Relaxed structures from a DFT study of an adlayer of atomic H on Ru(10-11)

They can include metastable forms and reference structures, such as a clean host or a free molecule. Learned potentials proposed many of the starting structures, and made any amorphous part.

A slab (HRu56), relaxed in rev-vdW-DF2 with the first 28 atoms held:
57
Lattice="9.7555 0 0 -4.8777 9.4871 0 0 0 22.5" pbc="T T F"
Ru 3.493 0 6
Ru 8.371 1.355 6
Ru 3.493 2.711 6
Ru -1.385 4.066 6
Ru 3.493 5.421 6
Ru -1.385 6.777 6
Ru 3.493 8.132 6
Ru 0.866 0 6.343
Ru 5.743 1.355 6.343
Ru 0.866 2.711 6.343
Ru 5.744 4.066 6.343
Ru 0.866 5.421 6.343
Ru 5.744 6.777 6.343
Ru 0.866 8.132 6.343
Ru 7.241 0 8.058
Ru 2.363 1.355 8.058
Ru 7.241 2.711 8.058
Ru 2.363 4.066 8.058
Ru -2.515 5.421 8.058
Ru 2.363 6.777 8.058
Ru -2.515 8.132 8.058
Ru 4.614 0 8.401
Ru -0.264 1.355 8.401
Ru 4.614 2.711 8.401
Ru -0.264 4.066 8.401
Ru 4.614 5.421 8.401
Ru -0.264 6.777 8.401
Ru 4.614 8.132 8.401
Ru 1.226 0.009 10.148
Ru 1.225 2.719 10.147
Ru 6.105 1.363 10.156
Ru 6.1 4.075 10.156
Ru 1.225 5.43 10.154
Ru 6.102 6.785 10.154
Ru 1.223 8.139 10.155
Ru 8.354 0.004 10.486
Ru 3.475 1.361 10.461
Ru 8.353 2.717 10.486
Ru 3.476 4.069 10.494
Ru -1.404 5.429 10.487
Ru 3.474 6.78 10.488
Ru -1.402 8.139 10.492
Ru 0.13 1.363 12.145
Ru 0.136 4.071 12.146
Ru 5.008 5.433 12.147
Ru 0.13 6.781 12.146
Ru 5.016 8.144 12.147
Ru 5.023 0.009 12.158
Ru 5.023 2.714 12.159
Ru 2.331 0.001 12.443
Ru 7.239 1.362 12.434
Ru 2.329 2.726 12.443
Ru 7.222 4.076 12.43
Ru 2.341 5.432 12.431
Ru -2.536 6.78 12.431
Ru 2.345 8.136 12.43
H 3.738 1.367 12.974

A slab (HRu56), relaxed in rev-vdW-DF2 with the first 28 atoms held:
57
Lattice="9.7555 0 0 -4.8777 9.4871 0 0 0 22.5" pbc="T T F"
Ru 3.493 0 6
Ru 8.371 1.355 6
Ru 3.493 2.711 6
Ru -1.385 4.066 6
Ru 3.493 5.421 6
Ru -1.385 6.777 6
Ru 3.493 8.132 6
Ru 0.866 0 6.343
Ru 5.743 1.355 6.343
Ru 0.866 2.711 6.343
Ru 5.744 4.066 6.343
Ru 0.866 5.421 6.343
Ru 5.744 6.777 6.343
Ru 0.866 8.132 6.343
Ru 7.241 0 8.058
Ru 2.363 1.355 8.058
Ru 7.241 2.711 8.058
Ru 2.363 4.066 8.058
Ru -2.515 5.421 8.058
Ru 2.363 6.777 8.058
Ru -2.515 8.132 8.058
Ru 4.614 0 8.401
Ru -0.264 1.355 8.401
Ru 4.614 2.711 8.401
Ru -0.264 4.066 8.401
Ru 4.614 5.421 8.401
Ru -0.264 6.777 8.401
Ru 4.614 8.132 8.401
Ru 1.222 0.012 10.163
Ru 6.102 1.361 10.155
Ru 1.223 2.719 10.152
Ru 6.101 4.073 10.152
Ru 1.224 5.431 10.154
Ru 6.1 6.781 10.162
Ru 1.225 8.139 10.15
Ru 8.356 0.007 10.482
Ru 3.477 1.357 10.486
Ru 8.351 2.717 10.484
Ru 3.474 4.069 10.484
Ru -1.401 5.428 10.484
Ru 3.478 6.778 10.484
Ru -1.406 8.136 10.495
Ru 5.013 0.006 12.143
Ru 0.126 1.376 12.142
Ru 5.013 2.714 12.145
Ru 0.135 4.076 12.145
Ru 5.006 5.412 12.145
Ru 0.135 6.778 12.144
Ru 4.988 8.141 12.158
Ru 2.356 0.042 12.445
Ru 7.222 1.358 12.432
Ru 2.344 2.722 12.425
Ru 7.221 4.069 12.425
Ru 2.345 5.431 12.431
Ru -2.521 6.748 12.444
Ru 2.335 8.137 12.425
H -3.409 8.133 13.428

A slab (HRu56), relaxed in rev-vdW-DF2 with the first 28 atoms held:
57
Lattice="9.7555 0 0 -4.8777 9.4871 0 0 0 22.5" pbc="T T F"
Ru 3.493 0 6
Ru 8.371 1.355 6
Ru 3.493 2.711 6
Ru -1.385 4.066 6
Ru 3.493 5.421 6
Ru -1.385 6.777 6
Ru 3.493 8.132 6
Ru 0.866 0 6.343
Ru 5.743 1.355 6.343
Ru 0.866 2.711 6.343
Ru 5.744 4.066 6.343
Ru 0.866 5.421 6.343
Ru 5.744 6.777 6.343
Ru 0.866 8.132 6.343
Ru 7.241 0 8.058
Ru 2.363 1.355 8.058
Ru 7.241 2.711 8.058
Ru 2.363 4.066 8.058
Ru -2.515 5.421 8.058
Ru 2.363 6.777 8.058
Ru -2.515 8.132 8.058
Ru 4.614 0 8.401
Ru -0.264 1.355 8.401
Ru 4.614 2.711 8.401
Ru -0.264 4.066 8.401
Ru 4.614 5.421 8.401
Ru -0.264 6.777 8.401
Ru 4.614 8.132 8.401
Ru 1.219 8.141 10.127
Ru 1.229 0.009 10.15
Ru 6.108 1.358 10.152
Ru 1.219 2.716 10.156
Ru 6.097 4.078 10.157
Ru 1.229 5.435 10.151
Ru 6.107 6.784 10.151
Ru 3.475 1.364 10.484
Ru 8.351 2.717 10.489
Ru 3.473 4.07 10.485
Ru -1.4 5.426 10.486
Ru 3.477 6.792 10.495
Ru -1.402 8.137 10.484
Ru 3.479 9.482 10.496
Ru 5.015 0.01 12.146
Ru 0.135 1.371 12.145
Ru 5.015 2.713 12.144
Ru 0.136 4.08 12.144
Ru 5.013 5.417 12.143
Ru 0.138 6.784 12.147
Ru 5.027 8.136 12.185
Ru 2.35 0.013 12.425
Ru 7.217 1.373 12.433
Ru 2.345 2.719 12.427
Ru 7.222 4.074 12.43
Ru 2.34 5.416 12.433
Ru -2.524 6.775 12.426
Ru 2.312 8.143 12.472
H 3.799 8.09 13.485

A slab (HRu56), relaxed in rev-vdW-DF2 with the first 28 atoms held:
57
Lattice="9.7555 0 0 -4.8777 9.4871 0 0 0 22.5" pbc="T T F"
Ru 3.493 0 6
Ru 8.371 1.355 6
Ru 3.493 2.711 6
Ru -1.385 4.066 6
Ru 3.493 5.421 6
Ru -1.385 6.777 6
Ru 3.493 8.132 6
Ru 0.866 0 6.343
Ru 5.743 1.355 6.343
Ru 0.866 2.711 6.343
Ru 5.744 4.066 6.343
Ru 0.866 5.421 6.343
Ru 5.744 6.777 6.343
Ru 0.866 8.132 6.343
Ru 7.241 0 8.058
Ru 2.363 1.355 8.058
Ru 7.241 2.711 8.058
Ru 2.363 4.066 8.058
Ru -2.515 5.421 8.058
Ru 2.363 6.777 8.058
Ru -2.515 8.132 8.058
Ru 4.614 0 8.401
Ru -0.264 1.355 8.401
Ru 4.614 2.711 8.401
Ru -0.264 4.066 8.401
Ru 4.614 5.421 8.401
Ru -0.264 6.777 8.401
Ru 4.614 8.132 8.401
Ru 6.103 1.364 10.147
Ru 1.225 8.141 10.147
Ru 1.227 0.008 10.156
Ru 1.221 2.72 10.156
Ru 6.102 4.074 10.154
Ru 1.223 5.43 10.154
Ru 6.1 6.785 10.155
Ru 8.352 0.006 10.46
Ru 3.475 1.362 10.486
Ru 8.353 2.714 10.493
Ru 3.473 4.074 10.486
Ru -1.404 5.426 10.487
Ru 3.475 6.783 10.491
Ru -1.402 8.136 10.486
Ru 5.007 0.008 12.144
Ru 5.012 2.716 12.146
Ru 0.129 4.077 12.146
Ru 5.007 5.426 12.145
Ru 0.138 6.79 12.146
Ru 0.144 1.359 12.157
Ru 5.023 8.141 12.156
Ru 2.36 0.007 12.434
Ru 7.207 1.372 12.442
Ru 2.344 2.721 12.429
Ru 7.217 4.076 12.43
Ru 2.34 5.425 12.43
Ru -2.532 6.781 12.429
Ru 2.332 8.133 12.443
H 8.597 0.015 12.979

A slab (H4Ru56), relaxed in rev-vdW-DF2 with the first 28 atoms held:
60
Lattice="9.7555 0 0 -4.8777 9.4871 0 0 0 22.5" pbc="T T F"
Ru 3.493 0 6
Ru 8.371 1.355 6
Ru 3.493 2.711 6
Ru -1.385 4.066 6
Ru 3.493 5.421 6
Ru -1.385 6.777 6
Ru 3.493 8.132 6
Ru 0.866 0 6.343
Ru 5.743 1.355 6.343
Ru 0.866 2.711 6.343
Ru 5.744 4.066 6.343
Ru 0.866 5.421 6.343
Ru 5.744 6.777 6.343
Ru 0.866 8.132 6.343
Ru 7.241 0 8.058
Ru 2.363 1.355 8.058
Ru 7.241 2.711 8.058
Ru 2.363 4.066 8.058
Ru -2.515 5.421 8.058
Ru 2.363 6.777 8.058
Ru -2.515 8.132 8.058
Ru 4.614 0 8.401
Ru -0.264 1.355 8.401
Ru 4.614 2.711 8.401
Ru -0.264 4.066 8.401
Ru 4.614 5.421 8.401
Ru -0.264 6.777 8.401
Ru 4.614 8.132 8.401
Ru 1.22 0.007 10.144
Ru 1.224 2.718 10.149
Ru 6.098 4.074 10.148
Ru 1.219 5.427 10.148
Ru 6.101 6.783 10.149
Ru 6.098 1.362 10.152
Ru 1.222 8.14 10.152
Ru 8.353 0.004 10.496
Ru 3.47 1.361 10.464
Ru 8.348 2.716 10.46
Ru 3.474 4.068 10.496
Ru -1.404 5.427 10.495
Ru 3.47 6.782 10.46
Ru -1.407 8.135 10.463
Ru 5.034 0.007 12.169
Ru 0.141 1.363 12.157
Ru 5.015 2.716 12.155
Ru 0.147 4.07 12.155
Ru 5.024 5.433 12.156
Ru 0.137 6.785 12.155
Ru 5.022 8.139 12.156
Ru 7.22 1.356 12.444
Ru 2.339 2.728 12.444
Ru 7.206 4.08 12.44
Ru 2.328 5.423 12.439
Ru -2.539 6.771 12.444
Ru 2.343 8.146 12.445
Ru 2.323 0.008 12.454
H 3.712 1.402 12.967
H -1.159 2.729 12.97
H 3.721 6.78 12.969
H -1.156 8.107 12.964

A slab (H4Ru56), relaxed in rev-vdW-DF2 with the first 28 atoms held:
60
Lattice="9.7555 0 0 -4.8777 9.4871 0 0 0 22.5" pbc="T T F"
Ru 3.493 0 6
Ru 8.371 1.355 6
Ru 3.493 2.711 6
Ru -1.385 4.066 6
Ru 3.493 5.421 6
Ru -1.385 6.777 6
Ru 3.493 8.132 6
Ru 0.866 0 6.343
Ru 5.743 1.355 6.343
Ru 0.866 2.711 6.343
Ru 5.744 4.066 6.343
Ru 0.866 5.421 6.343
Ru 5.744 6.777 6.343
Ru 0.866 8.132 6.343
Ru 7.241 0 8.058
Ru 2.363 1.355 8.058
Ru 7.241 2.711 8.058
Ru 2.363 4.066 8.058
Ru -2.515 5.421 8.058
Ru 2.363 6.777 8.058
Ru -2.515 8.132 8.058
Ru 4.614 0 8.401
Ru -0.264 1.355 8.401
Ru 4.614 2.711 8.401
Ru -0.264 4.066 8.401
Ru 4.614 5.421 8.401
Ru -0.264 6.777 8.401
Ru 4.614 8.132 8.401
Ru 1.218 5.424 10.147
Ru 1.218 0.005 10.157
Ru 6.094 1.361 10.167
Ru 1.219 2.72 10.16
Ru 6.094 4.07 10.169
Ru 6.096 6.789 10.159
Ru 1.22 8.133 10.16
Ru 8.351 0.006 10.489
Ru 3.477 1.356 10.489
Ru 8.352 2.716 10.491
Ru 3.481 4.071 10.48
Ru -1.411 5.422 10.49
Ru 3.475 6.783 10.476
Ru -1.398 8.133 10.476
Ru 0.13 4.078 12.136
Ru 0.131 6.768 12.138
Ru 4.999 8.138 12.138
Ru 0.114 1.362 12.153
Ru 4.977 2.717 12.152
Ru 4.983 5.445 12.155
Ru 0.108 9.471 12.154
Ru 2.349 2.75 12.441
Ru 2.333 5.423 12.415
Ru -2.523 6.825 12.434
Ru 2.356 8.094 12.439
Ru -2.53 9.464 12.436
Ru 7.238 1.354 12.451
Ru 7.245 4.077 12.456
H 1.481 1.357 13.428
H 6.338 2.713 13.433
H 6.368 5.453 13.429
H 1.474 9.45 13.431

A slab (H4Ru56), relaxed in rev-vdW-DF2 with the first 28 atoms held:
60
Lattice="9.7555 0 0 -4.8777 9.4871 0 0 0 22.5" pbc="T T F"
Ru 3.493 0 6
Ru 8.371 1.355 6
Ru 3.493 2.711 6
Ru -1.385 4.066 6
Ru 3.493 5.421 6
Ru -1.385 6.777 6
Ru 3.493 8.132 6
Ru 0.866 0 6.343
Ru 5.743 1.355 6.343
Ru 0.866 2.711 6.343
Ru 5.744 4.066 6.343
Ru 0.866 5.421 6.343
Ru 5.744 6.777 6.343
Ru 0.866 8.132 6.343
Ru 7.241 0 8.058
Ru 2.363 1.355 8.058
Ru 7.241 2.711 8.058
Ru 2.363 4.066 8.058
Ru -2.515 5.421 8.058
Ru 2.363 6.777 8.058
Ru -2.515 8.132 8.058
Ru 4.614 0 8.401
Ru -0.264 1.355 8.401
Ru 4.614 2.711 8.401
Ru -0.264 4.066 8.401
Ru 4.614 5.421 8.401
Ru -0.264 6.777 8.401
Ru 4.614 8.132 8.401
Ru 1.223 0.013 10.146
Ru 6.101 1.361 10.147
Ru 1.219 2.718 10.127
Ru 6.103 4.075 10.145
Ru 1.224 5.423 10.147
Ru 6.098 6.781 10.151
Ru 1.22 8.142 10.152
Ru 8.353 0.003 10.495
Ru 3.472 1.37 10.498
Ru 8.349 2.716 10.458
Ru 3.474 4.06 10.5
Ru -1.403 5.426 10.493
Ru 3.469 6.784 10.46
Ru -1.409 8.134 10.459
Ru 0.147 1.361 12.157
Ru 5.017 2.716 12.181
Ru 0.15 4.076 12.156
Ru 5.031 5.438 12.156
Ru 0.141 6.78 12.154
Ru 5.019 8.141 12.153
Ru 0.154 9.482 12.155
Ru 2.326 0.006 12.441
Ru 7.214 1.352 12.437
Ru 7.212 4.083 12.437
Ru 2.326 5.43 12.442
Ru -2.534 6.779 12.443
Ru 2.342 8.143 12.444
Ru 2.32 2.72 12.475
H -1.176 2.724 12.966
H 3.739 6.768 12.97
H -1.148 8.163 12.971
H 3.801 2.664 13.49

A slab (H4Ru56), relaxed in rev-vdW-DF2 with the first 28 atoms held:
60
Lattice="9.7555 0 0 -4.8777 9.4871 0 0 0 22.5" pbc="T T F"
Ru 3.493 0 6
Ru 8.371 1.355 6
Ru 3.493 2.711 6
Ru -1.385 4.066 6
Ru 3.493 5.421 6
Ru -1.385 6.777 6
Ru 3.493 8.132 6
Ru 0.866 0 6.343
Ru 5.743 1.355 6.343
Ru 0.866 2.711 6.343
Ru 5.744 4.066 6.343
Ru 0.866 5.421 6.343
Ru 5.744 6.777 6.343
Ru 0.866 8.132 6.343
Ru 7.241 0 8.058
Ru 2.363 1.355 8.058
Ru 7.241 2.711 8.058
Ru 2.363 4.066 8.058
Ru -2.515 5.421 8.058
Ru 2.363 6.777 8.058
Ru -2.515 8.132 8.058
Ru 4.614 0 8.401
Ru -0.264 1.355 8.401
Ru 4.614 2.711 8.401
Ru -0.264 4.066 8.401
Ru 4.614 5.421 8.401
Ru -0.264 6.777 8.401
Ru 4.614 8.132 8.401
Ru 6.095 1.366 10.149
Ru 1.216 5.428 10.148
Ru 1.218 0.003 10.158
Ru 1.223 2.721 10.165
Ru 6.097 4.067 10.154
Ru 6.097 6.79 10.161
Ru 1.222 8.135 10.162
Ru 8.351 0.008 10.497
Ru 3.472 1.36 10.486
Ru 8.357 2.717 10.46
Ru 3.477 4.071 10.482
Ru -1.411 5.425 10.498
Ru 3.477 6.785 10.479
Ru -1.397 8.134 10.479
Ru 4.997 2.719 12.139
Ru 0.13 6.779 12.141
Ru 4.995 8.134 12.139
Ru 4.996 0.005 12.153
Ru 0.125 1.37 12.171
Ru 0.14 4.083 12.15
Ru 4.994 5.431 12.157
Ru 7.209 1.387 12.449
Ru 2.374 2.754 12.449
Ru 2.334 5.431 12.412
Ru -2.525 6.823 12.439
Ru 2.356 8.101 12.448
Ru -2.528 9.461 12.433
Ru 7.218 4.051 12.457
H -1.149 2.706 12.98
H 1.492 1.352 13.432
H 6.363 5.436 13.433
H 1.474 9.481 13.433

A slab (H7Ru56), relaxed in rev-vdW-DF2 with the first 28 atoms held:
63
Lattice="9.7555 0 0 -4.8777 9.4871 0 0 0 22.5" pbc="T T F"
Ru 3.493 0 6
Ru 8.371 1.355 6
Ru 3.493 2.711 6
Ru -1.385 4.066 6
Ru 3.493 5.421 6
Ru -1.385 6.777 6
Ru 3.493 8.132 6
Ru 0.866 0 6.343
Ru 5.743 1.355 6.343
Ru 0.866 2.711 6.343
Ru 5.744 4.066 6.343
Ru 0.866 5.421 6.343
Ru 5.744 6.777 6.343
Ru 0.866 8.132 6.343
Ru 7.241 0 8.058
Ru 2.363 1.355 8.058
Ru 7.241 2.711 8.058
Ru 2.363 4.066 8.058
Ru -2.515 5.421 8.058
Ru 2.363 6.777 8.058
Ru -2.515 8.132 8.058
Ru 4.614 0 8.401
Ru -0.264 1.355 8.401
Ru 4.614 2.711 8.401
Ru -0.264 4.066 8.401
Ru 4.614 5.421 8.401
Ru -0.264 6.777 8.401
Ru 4.614 8.132 8.401
Ru 1.218 0.001 10.146
Ru 1.218 2.716 10.139
Ru 1.217 5.432 10.144
Ru 6.094 6.776 10.139
Ru 1.218 8.144 10.138
Ru 6.096 1.361 10.154
Ru 6.095 4.071 10.155
Ru 8.356 0 10.493
Ru 3.468 1.363 10.464
Ru 8.358 2.716 10.487
Ru 3.468 4.066 10.465
Ru -1.402 5.429 10.489
Ru 3.474 6.777 10.464
Ru -1.406 8.138 10.46
Ru 5.018 0.009 12.154
Ru 0.114 1.354 12.176
Ru 5.013 2.716 12.156
Ru 0.116 4.078 12.174
Ru 5.018 5.421 12.158
Ru 0.121 6.801 12.162
Ru 5.001 8.119 12.167
Ru 7.21 1.37 12.425
Ru 7.212 4.067 12.426
Ru -2.546 6.745 12.433
Ru 2.331 8.177 12.432
Ru 2.354 2.716 12.467
Ru 2.349 5.456 12.472
Ru -2.527 9.467 12.474
H 3.683 1.355 12.965
H 3.686 4.101 12.965
H 3.695 6.847 12.982
H -1.174 8.101 12.976
H 0.643 2.719 13.359
H 0.649 5.458 13.364
H -4.22 9.461 13.367

A slab (H7Ru56), relaxed in rev-vdW-DF2 with the first 28 atoms held:
63
Lattice="9.7555 0 0 -4.8777 9.4871 0 0 0 22.5" pbc="T T F"
Ru 3.493 0 6
Ru 8.371 1.355 6
Ru 3.493 2.711 6
Ru -1.385 4.066 6
Ru 3.493 5.421 6
Ru -1.385 6.777 6
Ru 3.493 8.132 6
Ru 0.866 0 6.343
Ru 5.743 1.355 6.343
Ru 0.866 2.711 6.343
Ru 5.744 4.066 6.343
Ru 0.866 5.421 6.343
Ru 5.744 6.777 6.343
Ru 0.866 8.132 6.343
Ru 7.241 0 8.058
Ru 2.363 1.355 8.058
Ru 7.241 2.711 8.058
Ru 2.363 4.066 8.058
Ru -2.515 5.421 8.058
Ru 2.363 6.777 8.058
Ru -2.515 8.132 8.058
Ru 4.614 0 8.401
Ru -0.264 1.355 8.401
Ru 4.614 2.711 8.401
Ru -0.264 4.066 8.401
Ru 4.614 5.421 8.401
Ru -0.264 6.777 8.401
Ru 4.614 8.132 8.401
Ru 6.087 1.361 10.149
Ru 1.218 2.715 10.145
Ru 6.097 4.064 10.149
Ru 1.219 5.428 10.15
Ru 1.209 0.004 10.165
Ru 6.093 6.783 10.167
Ru 1.214 8.138 10.152
Ru 8.349 0.005 10.496
Ru 3.466 1.361 10.491
Ru 8.355 2.72 10.459
Ru 3.473 4.066 10.452
Ru -1.405 5.428 10.494
Ru 3.483 6.78 10.48
Ru -1.403 8.133 10.488
Ru 4.994 0.002 12.145
Ru 5.002 2.713 12.146
Ru 0.122 6.782 12.148
Ru 4.969 8.13 12.149
Ru 0.117 1.38 12.165
Ru 0.126 4.075 12.165
Ru 4.993 5.41 12.16
Ru 2.357 0.002 12.443
Ru 7.206 1.384 12.446
Ru 2.362 2.73 12.448
Ru 7.218 4.041 12.449
Ru 2.345 5.439 12.446
Ru -2.524 6.781 12.448
Ru 2.351 8.123 12.431
H -1.146 2.688 12.986
H 3.701 4.104 12.986
H 1.486 1.363 13.438
H 0.664 5.432 13.367
H 6.368 5.413 13.437
H -3.414 8.139 13.433
H 1.466 9.482 13.433

A slab (H7Ru56), relaxed in rev-vdW-DF2 with the first 28 atoms held:
63
Lattice="9.7555 0 0 -4.8777 9.4871 0 0 0 22.5" pbc="T T F"
Ru 3.493 0 6
Ru 8.371 1.355 6
Ru 3.493 2.711 6
Ru -1.385 4.066 6
Ru 3.493 5.421 6
Ru -1.385 6.777 6
Ru 3.493 8.132 6
Ru 0.866 0 6.343
Ru 5.743 1.355 6.343
Ru 0.866 2.711 6.343
Ru 5.744 4.066 6.343
Ru 0.866 5.421 6.343
Ru 5.744 6.777 6.343
Ru 0.866 8.132 6.343
Ru 7.241 0 8.058
Ru 2.363 1.355 8.058
Ru 7.241 2.711 8.058
Ru 2.363 4.066 8.058
Ru -2.515 5.421 8.058
Ru 2.363 6.777 8.058
Ru -2.515 8.132 8.058
Ru 4.614 0 8.401
Ru -0.264 1.355 8.401
Ru 4.614 2.711 8.401
Ru -0.264 4.066 8.401
Ru 4.614 5.421 8.401
Ru -0.264 6.777 8.401
Ru 4.614 8.132 8.401
Ru 1.219 0.007 10.148
Ru 6.091 1.358 10.144
Ru 1.211 2.722 10.138
Ru 6.091 4.071 10.138
Ru 6.097 6.777 10.143
Ru 1.219 8.137 10.15
Ru 1.214 5.426 10.15
Ru 8.356 0.003 10.489
Ru 3.466 1.358 10.46
Ru 8.342 2.716 10.462
Ru 3.472 4.068 10.494
Ru -1.409 5.429 10.465
Ru 3.471 6.783 10.486
Ru -1.405 8.134 10.464
Ru 5.017 0.005 12.149
Ru 5.016 2.717 12.149
Ru 0.126 1.372 12.162
Ru 0.14 4.074 12.155
Ru 5.007 5.406 12.156
Ru 0.128 6.786 12.157
Ru 5.002 8.145 12.173
Ru 7.204 1.34 12.433
Ru 2.342 2.754 12.432
Ru 2.354 0.029 12.473
Ru 7.204 4.048 12.454
Ru 2.341 5.396 12.455
Ru -2.53 6.767 12.471
Ru 2.333 8.172 12.454
H 3.662 1.431 12.984
H -1.204 2.663 12.976
H -1.192 5.427 12.965
H -1.202 8.142 12.967
H 0.655 0.035 13.372
H 5.541 6.759 13.357
H 2.76 6.787 13.502

A slab (H7Ru56), relaxed in rev-vdW-DF2 with the first 28 atoms held:
63
Lattice="9.7555 0 0 -4.8777 9.4871 0 0 0 22.5" pbc="T T F"
Ru 3.493 0 6
Ru 8.371 1.355 6
Ru 3.493 2.711 6
Ru -1.385 4.066 6
Ru 3.493 5.421 6
Ru -1.385 6.777 6
Ru 3.493 8.132 6
Ru 0.866 0 6.343
Ru 5.743 1.355 6.343
Ru 0.866 2.711 6.343
Ru 5.744 4.066 6.343
Ru 0.866 5.421 6.343
Ru 5.744 6.777 6.343
Ru 0.866 8.132 6.343
Ru 7.241 0 8.058
Ru 2.363 1.355 8.058
Ru 7.241 2.711 8.058
Ru 2.363 4.066 8.058
Ru -2.515 5.421 8.058
Ru 2.363 6.777 8.058
Ru -2.515 8.132 8.058
Ru 4.614 0 8.401
Ru -0.264 1.355 8.401
Ru 4.614 2.711 8.401
Ru -0.264 4.066 8.401
Ru 4.614 5.421 8.401
Ru -0.264 6.777 8.401
Ru 4.614 8.132 8.401
Ru 6.094 1.363 10.13
Ru 6.093 4.071 10.149
Ru 1.214 5.427 10.146
Ru 1.218 8.137 10.148
Ru 1.211 0.008 10.163
Ru 1.214 2.712 10.161
Ru 6.095 6.782 10.155
Ru 8.346 0.007 10.463
Ru 3.477 1.363 10.479
Ru 8.347 2.712 10.464
Ru 3.466 4.076 10.498
Ru -1.398 5.428 10.484
Ru 3.478 6.774 10.463
Ru -1.409 8.134 10.494
Ru 5.003 0.024 12.153
Ru 0.126 1.362 12.16
Ru 5 2.697 12.153
Ru 0.113 4.075 12.163
Ru 4.999 5.424 12.164
Ru 0.11 6.786 12.152
Ru 4.995 8.137 12.175
Ru 2.357 0.041 12.434
Ru 7.206 1.367 12.448
Ru 2.352 2.68 12.438
Ru 7.213 4.086 12.447
Ru 2.331 5.433 12.444
Ru -2.517 6.773 12.434
Ru 2.33 8.138 12.471
H -1.176 2.792 12.973
H 3.709 6.76 12.967
H 3.695 9.481 12.965
H 1.476 4.06 13.434
H 5.538 4.062 13.363
H -3.394 8.145 13.433
H 0.664 8.141 13.365

A slab (H9Ru56), relaxed in rev-vdW-DF2 with the first 28 atoms held:
65
Lattice="9.7555 0 0 -4.8777 9.4871 0 0 0 22.5" pbc="T T F"
Ru 3.493 0 6
Ru 8.371 1.355 6
Ru 3.493 2.711 6
Ru -1.385 4.066 6
Ru 3.493 5.421 6
Ru -1.385 6.777 6
Ru 3.493 8.132 6
Ru 0.866 0 6.343
Ru 5.743 1.355 6.343
Ru 0.866 2.711 6.343
Ru 5.744 4.066 6.343
Ru 0.866 5.421 6.343
Ru 5.744 6.777 6.343
Ru 0.866 8.132 6.343
Ru 7.241 0 8.058
Ru 2.363 1.355 8.058
Ru 7.241 2.711 8.058
Ru 2.363 4.066 8.058
Ru -2.515 5.421 8.058
Ru 2.363 6.777 8.058
Ru -2.515 8.132 8.058
Ru 4.614 0 8.401
Ru -0.264 1.355 8.401
Ru 4.614 2.711 8.401
Ru -0.264 4.066 8.401
Ru 4.614 5.421 8.401
Ru -0.264 6.777 8.401
Ru 4.614 8.132 8.401
Ru 1.212 0.005 10.144
Ru 6.09 1.358 10.14
Ru 1.208 2.719 10.13
Ru 6.091 4.07 10.145
Ru 1.208 5.424 10.134
Ru 6.092 6.775 10.14
Ru 1.212 8.136 10.149
Ru 8.347 0.003 10.486
Ru 3.468 1.366 10.461
Ru 8.348 2.715 10.458
Ru 3.463 4.071 10.496
Ru -1.405 5.428 10.464
Ru 3.466 6.778 10.49
Ru -1.411 8.134 10.461
Ru 5.014 0.004 12.146
Ru 0.13 4.071 12.15
Ru 0.123 1.372 12.155
Ru 5.009 2.697 12.16
Ru 5.004 5.422 12.171
Ru 0.125 6.783 12.15
Ru 5.002 8.144 12.169
Ru 7.213 1.325 12.43
Ru 2.334 8.172 12.449
Ru 2.35 0.027 12.468
Ru 2.334 2.716 12.465
Ru 7.228 4.05 12.47
Ru 2.326 5.432 12.476
Ru -2.524 6.781 12.465
H 3.686 1.396 12.988
H -1.211 2.673 12.981
H -1.207 5.417 12.968
H -1.216 8.147 12.969
H 0.653 0.036 13.364
H 5.542 4.041 13.363
H 5.529 6.786 13.358
H 2.708 6.809 13.547
H 2.697 4.074 13.572

A slab (H9Ru56), relaxed in rev-vdW-DF2 with the first 28 atoms held:
65
Lattice="9.7555 0 0 -4.8777 9.4871 0 0 0 22.5" pbc="T T F"
Ru 3.493 0 6
Ru 8.371 1.355 6
Ru 3.493 2.711 6
Ru -1.385 4.066 6
Ru 3.493 5.421 6
Ru -1.385 6.777 6
Ru 3.493 8.132 6
Ru 0.866 0 6.343
Ru 5.743 1.355 6.343
Ru 0.866 2.711 6.343
Ru 5.744 4.066 6.343
Ru 0.866 5.421 6.343
Ru 5.744 6.777 6.343
Ru 0.866 8.132 6.343
Ru 7.241 0 8.058
Ru 2.363 1.355 8.058
Ru 7.241 2.711 8.058
Ru 2.363 4.066 8.058
Ru -2.515 5.421 8.058
Ru 2.363 6.777 8.058
Ru -2.515 8.132 8.058
Ru 4.614 0 8.401
Ru -0.264 1.355 8.401
Ru 4.614 2.711 8.401
Ru -0.264 4.066 8.401
Ru 4.614 5.421 8.401
Ru -0.264 6.777 8.401
Ru 4.614 8.132 8.401
Ru 1.214 0.001 10.139
Ru 1.219 2.715 10.138
Ru 1.213 5.429 10.139
Ru 6.09 6.779 10.144
Ru 1.212 8.137 10.142
Ru 6.09 1.362 10.159
Ru 6.091 4.067 10.158
Ru 8.347 0.002 10.497
Ru 3.469 1.362 10.458
Ru 8.358 2.716 10.479
Ru 3.47 4.067 10.461
Ru -1.409 5.428 10.493
Ru 3.473 6.786 10.461
Ru -1.404 8.131 10.459
Ru 4.992 0.007 12.171
Ru 0.113 1.36 12.169
Ru 5 2.714 12.15
Ru 0.116 4.067 12.168
Ru 4.992 5.424 12.174
Ru 0.117 6.782 12.157
Ru 4.997 8.132 12.16
Ru 7.219 1.398 12.431
Ru 7.22 4.035 12.432
Ru -2.535 6.78 12.444
Ru 2.341 8.138 12.445
Ru 2.351 2.715 12.467
Ru 2.332 5.445 12.46
Ru -2.545 9.473 12.461
H 3.685 1.344 12.964
H 3.683 4.092 12.965
H 3.707 6.814 12.97
H -1.171 8.114 12.967
H 6.358 0.019 13.438
H 0.641 2.716 13.361
H 0.647 5.446 13.364
H 6.361 5.41 13.438
H -4.223 9.472 13.366
